Relaxed structures from a DFT study of Ti substituting for Al at the Σ3 (112)[1-10] symmetric tilt grain boundary in CsCl-type RuAl

They can include metastable forms and reference structures, such as a clean host or a free molecule. Learned potentials proposed many of the starting structures, and made any amorphous part.

A bicrystal and its third vector (Al87Ru88Ti), relaxed in r2SCAN:
176
Lattice="8.4373 5.1668 0 -8.4373 5.1668 0 0 0.0002 27.0837" pbc="T T T"
Al 1.055 0.95 0
Ru -3.165 3.515 -0.001
Ru 1.054 3.515 -0.001
Ru 5.273 3.516 -0.001
Al -3.165 6.117 -0.001
Al 1.053 6.117 0
Al 5.271 6.117 -0.001
Ru 1.054 8.682 -0.001
Ru -5.274 5.133 1.255
Ru -1.055 5.131 1.255
Ru 3.163 5.133 1.255
Ru 7.382 5.133 1.255
Al -1.056 2.57 1.362
Al 3.163 2.571 1.362
Al -1.056 7.736 1.362
Al 3.163 7.737 1.362
Ru 1.054 1.678 2.456
Al -3.165 4.268 2.518
Al 1.054 4.268 2.518
Al 5.272 4.267 2.517
Ru -3.165 6.845 2.455
Ru 1.054 6.845 2.455
Ru 5.272 6.845 2.456
Al 1.054 9.434 2.517
Al -1.055 0.876 3.746
Ru -5.274 3.453 3.737
Ru -1.055 3.453 3.737
Ru 3.163 3.453 3.737
Al -5.274 6.043 3.746
Al -1.055 6.041 3.741
Al 3.163 6.043 3.746
Ru -1.055 8.621 3.736
Al -3.166 2.572 4.922
Al 1.055 2.572 4.922
Ru -7.383 5.163 4.931
Ru -3.165 5.163 4.931
Ru 1.054 5.163 4.931
Ru 5.272 5.163 4.931
Al -3.165 7.738 4.921
Al 1.054 7.738 4.921
Ru -1.056 1.738 6.167
Al -5.273 4.323 6.169
Al -1.055 4.322 6.169
Al 3.162 4.323 6.169
Ru -5.273 6.905 6.169
Ru -1.056 6.902 6.161
Ru 3.162 6.905 6.169
Al -1.055 9.488 6.168
Al 1.055 0.851 7.365
Ru -3.166 3.435 7.368
Ru 1.055 3.435 7.368
Ru 5.27 3.435 7.366
Al -3.165 6.018 7.366
Al 1.053 6.018 7.366
Al 5.272 6.018 7.365
Ru 1.056 8.602 7.366
Al -1.056 2.601 8.614
Al 3.163 2.599 8.616
Ru -5.274 5.175 8.603
Ru -1.056 5.173 8.602
Ru 3.163 5.175 8.603
Ru 7.382 5.178 8.599
Al -1.056 7.76 8.591
Al 3.164 7.766 8.616
Ru 1.049 1.721 9.799
Al -3.164 4.296 9.792
Al 1.053 4.296 9.792
Al 5.275 4.298 9.789
Ru -3.162 6.886 9.8
Ru 1.051 6.886 9.8
Ru 5.277 6.887 9.799
Al 1.051 9.465 9.789
Al -1.056 0.882 11.027
Al -5.269 6.081 11.016
Al -1.056 6.054 11.018
Al 3.158 6.081 11.016
Ru -1.056 8.63 11.043
Ru -5.278 3.499 11.081
Ru -1.056 3.486 11.087
Ru 3.167 3.499 11.081
Al -3.171 2.606 12.176
Al 1.06 2.606 12.176
Al -3.162 7.775 12.182
Al 1.051 7.775 12.182
Ru -7.377 5.211 12.261
Ru -3.169 5.212 12.283
Ru 1.058 5.212 12.283
Ru 5.266 5.211 12.261
Ru -1.056 1.665 13.541
Al -5.282 4.222 13.541
Al -1.056 4.247 13.541
Al 3.171 4.222 13.541
Ru -5.281 6.815 13.541
Ru 3.17 6.815 13.541
Ru -1.056 6.856 13.541
Ti -1.055 9.441 13.541
Ru -7.377 5.211 14.822
Ru -3.169 5.212 14.8
Ru 1.058 5.212 14.8
Ru 5.266 5.211 14.822
Al -3.172 2.606 14.906
Al 1.06 2.606 14.906
Al -3.162 7.775 14.901
Al 1.051 7.775 14.901
Ru -5.278 3.499 16.001
Ru -1.056 3.486 15.995
Ru 3.167 3.499 16.001
Ru -1.056 8.63 16.039
Al -1.056 0.882 16.056
Al -5.269 6.081 16.067
Al -1.056 6.054 16.064
Al 3.158 6.081 16.067
Ru 1.05 1.721 17.283
Al -3.164 4.296 17.291
Al 1.053 4.296 17.291
Al 5.275 4.298 17.294
Ru -3.162 6.886 17.283
Ru 1.051 6.886 17.283
Ru 5.277 6.887 17.283
Al 1.051 9.465 17.294
Al -1.056 2.601 18.469
Al 3.163 2.599 18.466
Ru -5.274 5.175 18.48
Ru -1.056 5.173 18.481
Ru 3.163 5.175 18.48
Ru 7.382 5.178 18.484
Al -1.056 7.76 18.492
Al 3.164 7.766 18.466
Al 1.055 0.851 19.717
Ru -3.166 3.435 19.715
Ru 1.055 3.435 19.715
Ru 5.27 3.435 19.717
Al -3.165 6.018 19.717
Al 1.053 6.018 19.717
Al 5.272 6.018 19.717
Ru 1.056 8.602 19.717
Ru -1.056 1.738 20.915
Al -5.273 4.323 20.913
Al -1.056 4.322 20.913
Al 3.162 4.323 20.914
Ru -5.273 6.905 20.914
Ru -1.056 6.902 20.921
Ru 3.162 6.905 20.914
Al -1.055 9.488 20.914
Al -3.166 2.572 22.161
Al 1.055 2.572 22.161
Ru -7.383 5.163 22.151
Ru -3.165 5.163 22.151
Ru 1.054 5.163 22.151
Ru 5.272 5.163 22.151
Al -3.165 7.739 22.162
Al 1.054 7.739 22.162
Al -1.055 0.876 23.337
Ru -5.274 3.454 23.346
Ru -1.056 3.453 23.345
Ru 3.163 3.454 23.346
Al -5.274 6.043 23.337
Al -1.055 6.041 23.342
Al 3.163 6.043 23.337
Ru -1.056 8.621 23.346
Ru 1.054 1.678 24.627
Al -3.165 4.268 24.565
Al 1.054 4.268 24.565
Al 5.272 4.268 24.565
Ru -3.165 6.846 24.627
Ru 1.054 6.846 24.627
Ru 5.273 6.845 24.627
Al 1.054 9.434 24.565
Al -1.056 2.57 25.72
Al 3.163 2.571 25.721
Al -1.056 7.736 25.721
Al 3.163 7.738 25.721
Ru -5.274 5.133 25.828
Ru -1.056 5.132 25.828
Ru 3.163 5.133 25.828
Ru 7.382 5.133 25.828

A bicrystal and its third vector (Al43Ru44Ti), relaxed in r2SCAN:
88
Lattice="4.2186 5.1668 0.0001 -4.2186 5.1668 0.0001 0 0.0006 27.0912" pbc="T T T"
Ru 1.055 3.518 0.001
Al -3.164 6.121 0.001
Al 1.054 6.121 0.001
Ru 1.053 8.685 0.001
Ru -1.055 5.136 1.256
Ru 3.164 5.136 1.256
Al -1.055 2.574 1.362
Al -1.055 7.74 1.363
Ru 1.054 1.68 2.457
Al -3.164 4.269 2.517
Al 1.054 4.269 2.517
Ru 1.055 6.847 2.457
Ru -1.055 3.454 3.738
Al -1.055 6.043 3.742
Al 3.164 6.044 3.747
Ru -1.055 8.622 3.738
Al 1.054 2.572 4.922
Ru -3.164 5.163 4.93
Ru 1.055 5.163 4.931
Al 1.055 7.739 4.922
Ru -1.055 1.739 6.17
Al -1.055 4.322 6.17
Al 3.164 4.322 6.169
Ru -1.055 6.903 6.163
Ru 1.054 3.434 7.367
Al -3.163 6.017 7.366
Al 1.054 6.017 7.366
Ru 1.055 8.601 7.367
Al -1.055 2.6 8.617
Ru -1.055 5.171 8.603
Ru 3.164 5.174 8.601
Al -1.055 7.754 8.596
Ru 1.05 1.717 9.801
Al -3.162 4.295 9.793
Al 1.052 4.295 9.793
Ru 1.059 6.884 9.801
Al 3.164 6.049 11.031
Al -1.055 6.062 11.016
Ru -1.055 8.633 11.041
Ru -1.055 3.481 11.092
Al 1.063 2.607 12.187
Al 1.046 7.774 12.187
Ru -3.16 5.21 12.263
Ru 1.05 5.21 12.263
Ru -1.055 1.652 13.547
Al -1.055 4.252 13.547
Ti 3.164 4.266 13.547
Ru -1.055 6.845 13.547
Ru -3.16 5.209 14.831
Ru 1.05 5.209 14.83
Al 1.063 2.606 14.907
Al 1.046 7.773 14.907
Ru -1.055 3.481 16.002
Al 3.164 6.049 16.062
Al -1.055 6.062 16.077
Ru -1.055 8.633 16.053
Ru 1.05 1.717 17.293
Al -3.162 4.294 17.3
Al 1.052 4.294 17.301
Ru 1.059 6.884 17.292
Al -1.055 2.599 18.476
Ru -1.055 5.171 18.491
Ru 3.164 5.174 18.493
Al -1.055 7.754 18.498
Ru 1.054 3.434 19.727
Al -3.163 6.017 19.728
Al 1.054 6.017 19.728
Ru 1.055 8.601 19.727
Ru -1.055 1.738 20.924
Al -1.055 4.322 20.924
Al 3.164 4.322 20.924
Ru -1.055 6.903 20.931
Al 1.054 2.572 22.172
Ru -3.164 5.163 22.163
Ru 1.055 5.163 22.163
Al 1.055 7.738 22.172
Al 3.164 6.044 23.347
Ru -1.055 3.454 23.356
Al -1.055 6.042 23.352
Ru -1.055 8.622 23.356
Ru 1.054 1.68 24.637
Al -3.164 4.269 24.576
Al 1.054 4.269 24.576
Ru 1.055 6.847 24.637
Al -1.055 2.573 25.732
Al -1.055 7.738 25.731
Ru -1.055 5.135 25.838
Ru 3.164 5.135 25.838

A bicrystal and its third vector (Al21Ru22Ti), relaxed in r2SCAN:
44
Lattice="4.2186 0 0 0 5.1668 0.0003 0 0.0013 27.1226" pbc="T T T"
Al 1.055 0.951 -0.001
Ru 1.054 3.517 -0.001
Ru 3.164 5.137 1.257
Al 3.164 2.575 1.361
Ru 1.054 1.683 2.455
Al 1.054 4.272 2.516
Al 3.164 0.88 3.742
Ru 3.164 3.458 3.737
Al 1.054 2.574 4.921
Ru 1.054 5.166 4.931
Ru 3.164 1.738 6.163
Al 3.164 4.322 6.169
Al 1.054 0.856 7.368
Ru 1.054 3.44 7.367
Ru 3.164 0.005 8.601
Al 3.164 2.592 8.599
Ru 1.054 1.722 9.805
Al 1.054 4.3 9.798
Al 3.164 0.882 11.029
Ru 3.164 3.462 11.058
Al 1.054 2.616 12.201
Ru 1.055 0.053 12.261
Ru 3.164 1.669 13.561
Ti 3.164 4.282 13.561
Ru 1.055 0.053 14.861
Al 1.054 2.616 14.921
Al 3.164 0.882 16.093
Ru 3.164 3.462 16.064
Ru 1.054 1.722 17.317
Al 1.054 4.3 17.324
Ru 3.164 0.005 18.521
Al 3.164 2.592 18.523
Al 1.054 0.856 19.754
Ru 1.054 3.44 19.755
Ru 3.164 1.738 20.96
Al 3.164 4.323 20.953
Al 1.054 2.575 22.201
Ru 1.054 5.166 22.191
Al 3.164 0.88 23.38
Ru 3.164 3.458 23.385
Al 1.054 4.273 24.605
Ru 1.054 1.684 24.667
Al 3.164 2.573 25.762
Ru 3.164 5.136 25.865
